Relaxed structures: Zn0.375Cd0.625Se/Cd0.3125Mg0.6875S0.4375Se0.5625 on InP(001)

Each layer is strained to the substrate's lattice, and an alloy is one quasirandom cell.

Bulk Cd0.3125Mg0.6875S0.4375Se0.5625, strained in its (001) plane (5 Cd, 11 Mg, 7 S and 9 Se atoms), relaxed in r2SCAN+rVV10:
32
Lattice="8.3226 0 0 0 8.3226 0 0 0 11.6749" pbc="T T T"
Mg 4.171 4.098 0.631
Mg 4.227 0.069 0.691
Mg 8.302 4.161 0.703
Cd 8.242 0.017 0.756
Se 2.093 4.141 2.126
Se 2.14 0.029 2.186
S 6.153 0.076 2.218
Se 6.22 4.072 2.161
Cd 6.193 6.269 3.61
Mg 6.241 2.026 3.705
Cd 2.127 6.227 3.736
Cd 2.066 2.105 3.812
S 4.25 2.143 5.139
S 8.224 2.069 5.181
S 4.203 6.199 5.194
Se 8.28 6.224 5.234
Mg 4.252 4.158 6.541
Cd 4.223 0.024 6.556
Mg 8.251 0.065 6.598
Mg 8.258 4.06 6.634
Se 2.045 0.025 8.038
Se 2.123 4.13 7.991
S 6.22 4.137 8.016
S 6.284 0.032 8.062
Mg 6.228 6.24 9.324
Mg 6.18 2.094 9.414
Mg 2.179 2.083 9.537
Mg 2.085 6.232 9.467
S 4.211 2.067 10.909
Se 8.304 2.13 10.85
Se 8.275 6.209 10.868
Se 4.2 6.26 10.911

A superlattice of the two layers (24 Cd, 15 Mg, 11 S, 37 Se and 9 Zn atoms), relaxed in r2SCAN:
96
Lattice="8.3226 0 0 0 8.3226 0 0 0 35.55" pbc="T T T"
Cd 4.16 0.056 0.809
Zn 8.3 0.131 0.785
Cd 4.181 4.1 0.786
Cd 8.296 4.06 0.792
Se 1.95 0.148 2.253
Se 6.355 0.141 2.281
Se 2.079 4.035 2.372
Se 6.237 4.043 2.421
Cd 2.026 6.29 3.733
Zn 6.274 2.046 3.831
Zn 2.045 2.051 3.811
Cd 6.289 6.298 3.772
Se 4.154 1.961 5.128
Se 0.004 2.082 5.243
Se 4.147 6.349 5.281
Se 0.009 6.239 5.409
Zn 0.002 0.035 6.658
Zn 4.154 0.031 6.654
Zn 0.006 4.125 6.672
Cd 4.161 4.113 6.679
Se 2.076 0.017 7.996
Se 6.242 0.017 7.99
Se 1.959 4.163 8.139
Se 6.368 4.164 8.133
Cd 2.023 2.037 9.676
Cd 6.302 2.037 9.674
Cd 2.026 6.305 9.685
Cd 6.299 6.305 9.684
Se 4.162 2.08 11.182
Se 4.162 6.254 11.232
Se 0.002 1.958 11.355
Se 0.002 6.38 11.399
Cd 4.16 0.033 12.823
Cd 0.011 4.148 12.822
Cd 4.15 4.139 12.8
Zn 0.006 0.034 12.869
Se 1.987 0.1 14.329
Se 6.34 0.099 14.318
Se 2.092 4.073 14.435
Se 6.23 4.062 14.402
Zn 2.069 2.053 15.828
Zn 6.255 2.057 15.806
Cd 6.24 6.266 15.834
Cd 2.083 6.285 15.875
Se 4.171 2.032 17.178
Se 8.314 2.109 17.184
Se 8.306 6.217 17.446
Se 4.179 6.27 17.466
Mg 4.168 4.075 18.749
Mg 8.313 4.089 18.811
Mg 4.237 0.074 18.859
Cd 8.262 0.083 18.892
Se 2.092 4.101 20.245
Se 2.148 0.044 20.332
Se 6.227 4.034 20.265
S 6.171 0.096 20.356
Cd 6.2 6.252 21.702
Cd 2.116 6.207 21.835
Mg 6.239 2.027 21.853
Cd 2.07 2.102 21.97
S 4.257 2.131 23.279
S 8.218 2.071 23.318
S 4.203 6.177 23.287
Se 8.275 6.238 23.345
Mg 8.243 0.071 24.73
Mg 8.24 4.077 24.731
Mg 4.242 4.152 24.654
Cd 4.22 8.315 24.67
Se 2.109 4.13 26.08
S 6.212 4.136 26.109
Se 2.043 0.022 26.157
S 6.277 0.02 26.183
Mg 6.231 6.22 27.427
Mg 6.166 2.098 27.501
Mg 2.165 2.097 27.632
Mg 2.1 6.217 27.559
Se 8.288 2.147 28.936
Se 8.282 6.179 28.943
S 4.207 2.084 28.993
Se 4.211 6.236 28.999
Mg 4.261 0.067 30.409
Mg 4.202 4.092 30.418
Cd 8.239 0.003 30.471
Mg 8.294 4.161 30.485
Se 2.157 0.002 31.857
S 6.162 0.068 31.946
Se 2.097 4.153 31.883
Se 6.235 4.089 31.975
Cd 6.183 6.305 33.413
Mg 6.245 1.992 33.452
Cd 2.06 2.059 33.485
Cd 2.126 6.254 33.474
S 4.225 2.071 34.815
S 8.25 1.962 34.88
S 4.172 6.245 34.971
Se 8.301 6.366 35.014
